Relaxed point defects in CuGaTeSe (I212121)

Each is one defect in a periodic cell, named by the atoms that it adds and removes. Nearby atoms may have rearranged, and its site needn't be the most stable one. Unless it was free, the lattice is the bulk crystal's, which may come from another functional.

As in place of one Te atom (AsCu32Ga32Se32Te31, charge -1), relaxed in r2SCAN+rVV10:
128
Lattice="-11.5778 0 11.4838 11.5778 0 11.4838 0 11.632 11.4838" pbc="T T T"
Te -1.341 0.007 2.865
Ga -2.886 1.45 4.381
Cu 0.016 4.35 4.452
Se 1.475 0.005 5.694
Se -1.442 2.903 5.74
Ga 0.036 1.43 7.065
Te -1.526 0.007 8.603
Te -4.253 2.915 8.613
Te 1.544 2.91 8.594
Te -1.532 5.812 8.608
Ga -5.801 4.353 10.146
Ga 0.007 4.354 10.123
Ga 5.79 4.363 10.122
Cu -2.903 1.447 10.2
Cu -8.688 1.456 10.213
Cu 2.896 1.454 10.185
Cu 8.685 1.456 10.19
Cu -2.894 7.273 10.193
Cu 2.911 7.288 10.212
Ga 0.032 10.202 10.162
Se -4.359 0.01 11.497
Se 1.449 0.001 11.477
Se 7.239 0.001 11.48
Se -7.23 2.892 11.506
Se -1.449 2.906 11.479
Se 4.34 2.907 11.477
Se -4.337 5.814 11.483
Se 1.454 5.816 11.476
Se -1.444 8.728 11.477
Cu -0.003 1.452 12.774
Cu 5.792 1.458 12.773
Ga 2.9 4.367 12.847
Cu 0.02 7.287 12.771
Cu -5.899 1.359 12.873
Ga -2.901 4.35 12.861
Te -4.458 2.877 14.331
Te 1.355 2.903 14.349
Te -7.145 5.815 14.346
Te -1.347 5.831 14.343
Te 1.388 8.747 14.324
As -7.083 0.002 14.359
Te -1.364 0.006 14.352
Te 4.433 0.007 14.351
Te -10.193 2.882 14.373
Te 7.15 2.904 14.351
Te 4.434 5.826 14.354
Te -4.428 8.72 14.35
Ga -8.543 1.313 15.705
Cu 5.688 10.275 15.842
Ga -2.915 1.454 15.867
Ga 2.892 1.456 15.871
Cu -5.792 4.345 15.935
Cu -0.004 4.366 15.933
Cu 5.789 4.365 15.934
Ga -8.677 7.266 15.865
Ga -2.889 7.268 15.872
Ga 2.879 7.292 15.861
Ga 8.678 7.28 15.859
Cu -5.788 10.179 15.935
Cu 0.019 10.17 15.93
Se 1.447 0 17.226
Se -7.251 2.874 17.184
Se -1.451 2.909 17.218
Se 4.344 2.909 17.224
Se -10.126 5.817 17.224
Se -4.345 5.811 17.216
Se 1.448 5.815 17.221
Se 7.241 5.816 17.221
Se -7.236 8.726 17.224
Se -1.445 8.728 17.221
Se 4.352 8.739 17.196
Se -4.34 11.631 17.221
Cu -8.663 4.348 18.493
Cu -2.896 4.363 18.516
Cu 2.894 4.365 18.518
Cu 8.687 4.36 18.517
Cu -2.888 10.182 18.52
Cu 2.897 10.184 18.491
Ga 5.788 1.449 18.592
Ga -5.796 1.464 18.552
Ga -0.004 1.458 18.589
Ga -5.784 7.27 18.588
Ga 0.002 7.271 18.582
Ga 5.778 7.278 18.568
Te -4.255 2.906 20.087
Te 1.541 2.913 20.097
Te -7.331 5.813 20.09
Te -1.539 5.814 20.093
Te 4.256 5.812 20.093
Te -10.035 8.733 20.105
Te -4.254 8.736 20.095
Te 1.544 8.735 20.084
Te 7.325 8.727 20.087
Te -7.324 11.629 20.105
Te 4.254 11.628 20.08
Ga 0 4.365 21.614
Ga -5.797 10.167 21.641
Ga -0.003 10.177 21.605
Ga 5.787 10.183 21.604
Cu -2.898 7.275 21.677
Cu 2.892 7.273 21.673
Se -1.449 2.908 22.964
Se -4.343 5.82 22.967
Se 1.449 5.82 22.964
Se -1.451 8.726 22.967
Se 4.342 8.724 22.962
Se -7.248 8.756 23.002
Se -10.102 11.63 23.005
Cu 0.02 1.468 24.257
Ga 2.879 4.342 24.333
Ga -2.89 4.366 24.324
Cu -5.787 7.288 24.256
Cu -0.002 7.271 24.259
Cu 5.791 7.271 24.258
Ga -2.912 10.18 24.328
Ga 2.894 10.179 24.326
Ga 8.693 10.182 24.331
Ga -8.537 10.323 24.487
Te -1.35 5.815 25.841
Te 1.356 8.723 25.836
Te -4.45 8.741 25.851
Cu -0.004 10.184 27.42
Se -1.446 8.726 28.709
Se -4.358 11.619 28.688
Cu -2.898 10.19 29.995
Cu 2.898 10.182 30.007
Ga 0.009 7.277 30.073
Te -1.528 11.621 31.583
